Relaxed point defects in BaYAgTe3 (Cmcm)

Each is one defect in a periodic cell, named by the atoms that it adds and removes. Nearby atoms may have rearranged, and its site needn't be the most stable one. Unless it was free, the lattice is the bulk crystal's, which may come from another functional.

One interstitial H atom (Ag8Ba8HTe24Y8, charge +1), loosely relaxed in r2SCAN+rVV10:
49
Lattice="-6.7526 -7.4809 0 4.5018 0 11.4215 -11.2544 7.4809 0" pbc="T T T"
Te -11.26 -2.083 0.548
Te -2.254 -2.069 0.55
Te -9.002 5.407 0.548
Te -6.694 -1.894 0.779
Te -6.742 -6.273 2.833
Ag -15.765 -0.48 2.832
Ag -2.204 -0.505 2.838
Te -9.038 1.115 2.777
Te -13.499 1.175 2.822
Te -4.421 1.199 2.82
Ba -11.237 3.81 2.818
Ba -6.764 3.788 2.816
Ba -4.449 -3.672 2.93
Ba -9.008 -3.633 2.916
Ag -11.301 -0.539 2.86
Ag -6.712 -0.123 3.394
Te -11.28 -2.121 5.142
Te -2.208 -2.088 5.129
Te -9.003 5.384 5.107
Te -6.727 -2.144 5.186
Y -13.511 -0.027 5.676
Y -9.037 -0.044 5.719
Y -4.428 -0.008 5.737
Y 0.023 -0.003 5.69
Te -6.743 2.045 6.243
Te -11.23 2.059 6.207
Te -4.501 -5.419 6.26
Te -2.225 2.082 6.28
Ba -2.216 -3.856 8.382
Ag -11.243 0.514 8.528
Ag -6.694 0.468 8.531
Ba -9 3.682 8.488
Ba -4.498 3.689 8.532
Te -6.752 6.331 8.547
Ba -6.762 -3.805 8.576
Te -9 -1.155 8.562
Te -4.455 -1.222 8.578
Te 0.001 -1.17 8.587
Ag -2.243 0.498 8.562
Ag 2.243 0.511 8.58
Te -4.409 -5.299 10.823
Te -11.255 2.125 10.803
Te -6.787 2.122 10.788
Te -2.251 2.062 10.85
H -1.757 -3.227 11.231
Y -4.628 0.075 11.323
Y -13.48 0.008 11.406
Y -9.021 0.009 11.408
Y 0.153 0.125 11.369

One interstitial H atom (Ag8Ba8HTe24Y8, atomic moments summing to 0.6 μB), loosely relaxed in r2SCAN+rVV10:
49
Lattice="-6.7526 -7.4809 0 4.5018 0 11.4215 -11.2544 7.4809 0" pbc="T T T"
Y -13.481 -0.044 0
Y -4.493 -0.013 0.005
Te -9.148 5.332 0.537
Te -11.122 -2.118 0.551
Te -6.735 -2.091 0.565
Te -2.243 -2.089 0.573
H -13.7 -1.961 0.735
Ba -4.494 -3.685 2.834
Ag -15.804 -0.537 2.824
Ag -11.223 -0.513 2.833
Ba -6.733 3.836 2.81
Te -6.755 -6.323 2.858
Ba -8.979 -3.685 2.853
Ag -6.747 -0.517 2.858
Ag -2.268 -0.504 2.86
Te -13.52 1.102 2.852
Te -8.984 1.166 2.859
Te -4.506 1.169 2.859
Ba -11.281 3.761 2.882
Te -11.247 -2.108 5.13
Te -6.746 -2.117 5.14
Te -2.253 -2.113 5.139
Te -9.004 5.365 5.128
Y -13.501 -0.036 5.719
Y -8.992 -0.03 5.71
Y -4.499 -0.028 5.708
Y 0.007 -0.033 5.709
Te -4.49 -5.427 6.265
Te -11.246 2.049 6.273
Te -6.747 2.054 6.269
Te -2.236 2.056 6.266
Ba -6.733 -3.842 8.539
Ba -2.243 -3.832 8.549
Ba -4.496 3.621 8.525
Te -8.996 -1.218 8.57
Te -4.492 -1.19 8.566
Te 0.014 -1.194 8.567
Ag -11.237 0.459 8.561
Ag -6.751 0.467 8.56
Ag -2.237 0.472 8.557
Ag 2.274 0.468 8.554
Ba -8.991 3.64 8.559
Te -6.739 6.277 8.575
Te -4.5 -5.406 10.836
Te -11.236 2.065 10.839
Te -6.738 2.067 10.844
Te -2.222 2.086 10.835
Y -2.267 -7.45 11.412
Y -4.475 0.012 11.415

One interstitial H atom (Ag16Ba16HTe48Y16, charge -1), relaxed in r2SCAN+rVV10:
97
Lattice="9.0035 0 -11.4215 -9.0035 0 -11.4215 0 14.9618 0" pbc="T T T"
Te -0.009 5.396 -22.262
Te -0.002 1.185 -19.983
Ba -2.251 3.797 -19.97
Ba 2.235 3.833 -19.992
Ag 0.012 7 -19.977
Ba -0.013 11.294 -19.96
Ag -2.244 14.479 -19.968
Te -0.007 5.395 -17.697
Te -2.25 12.88 -17.683
Te 2.264 12.9 -17.738
Y 0.015 0.007 -17.136
Y -2.252 7.477 -17.12
Y 2.256 7.479 -17.129
Y -4.5 14.944 -17.068
Te -4.498 9.567 -16.551
Te 4.505 9.566 -16.556
Te -2.253 2.073 -16.528
Te 2.242 2.097 -16.549
Te 0.003 9.56 -16.544
Ag 2.268 0.504 -14.266
Ag 6.737 0.505 -14.266
Ba 4.505 3.65 -14.284
Te -6.737 6.277 -14.267
Te -2.262 6.278 -14.268
Te 2.25 6.287 -14.276
Ag -0.011 7.942 -14.275
Ag -4.499 7.959 -14.285
Ag 4.504 7.958 -14.284
Ba -2.238 11.178 -14.264
Ba 2.26 11.155 -14.28
Ba 6.747 11.155 -14.279
Te 0.032 13.789 -14.294
Te 4.502 13.789 -14.272
Ag -6.764 0.457 -14.248
Ag -2.239 0.457 -14.248
Ba -4.499 3.584 -14.181
Ba -0.009 3.629 -14.23
Te -4.501 13.773 -14.206
Te 2.275 2.093 -11.978
Te 6.732 2.093 -11.977
Te 0.02 9.549 -12.001
Te -4.499 9.557 -12.008
Te 4.505 9.556 -11.997
Te -6.743 2.025 -11.947
Te -2.253 2.027 -11.947
Y 0.017 -0.001 -11.422
Y 8.988 -0.001 -11.423
Y -6.758 7.48 -11.416
Y -2.242 7.481 -11.416
Y 2.258 7.471 -11.425
Y 6.747 7.47 -11.424
Y 4.503 14.959 -11.4
Y -4.502 14.743 -11.178
Te -6.968 12.803 -10.901
Te -2.04 12.805 -10.9
Te -4.501 5.403 -10.842
Te 0.009 5.396 -10.841
Te 4.5 5.386 -10.836
Te 2.282 12.876 -10.831
Te 6.72 12.877 -10.83
H -4.505 13.603 -9.533
Ba -4.501 11.357 -8.721
Te 0.007 1.185 -8.561
Ba -2.233 3.832 -8.57
Ag -4.5 6.992 -8.554
Ag -0.009 7 -8.557
Te 2.26 8.647 -8.562
Te 6.746 8.646 -8.562
Te -6.746 8.66 -8.562
Te -2.253 8.66 -8.562
Ag -6.733 14.491 -8.617
Ag -2.265 14.494 -8.615
Te 4.503 1.169 -8.525
Te -4.499 1.312 -8.495
Ba 2.253 3.8 -8.549
Ag 4.502 6.973 -8.548
Ba 0.012 11.296 -8.54
Ba 4.502 11.309 -8.55
Ag 2.247 14.476 -8.546
Te -4.501 5.397 -6.276
Te 0.008 5.397 -6.276
Te 4.502 5.386 -6.264
Te -2.265 12.899 -6.316
Te 2.249 12.88 -6.26
Y -4.501 0.012 -5.727
Y -0.013 0.007 -5.715
Y -2.253 7.479 -5.708
Y 2.256 7.477 -5.699
Te -2.238 2.098 -5.128
Te 2.259 2.072 -5.107
Te 0.003 9.559 -5.121
Te -2.247 6.287 -2.855
Ag 0.017 7.939 -2.852
Te -0.032 13.79 -2.873
Ba 0.013 3.629 -2.807
Ba 2.241 11.178 -2.842
Te -0.013 9.546 -0.579
